Relaxed crystal structures

CrFe5C2 (P21/m), relaxed in PBE:
{"group": "P2_1/m", "cell": {"a": 5.015, "b": 6.765, "c": 4.426, "beta": 89.54}, "sites": [["Cr", "2e", 0.0322, 0.25, 0.842], ["Fe", "2e", 0.5354, 0.25, 0.6598], ["Fe", "4f", 0.1773, 0.0666, 0.3335], ["Fe", "4f", 0.6819, 0.069, 0.1647], ["C", "2e", 0.8801, 0.25, 0.4249], ["C", "2e", 0.3806, 0.25, 0.0661]]}
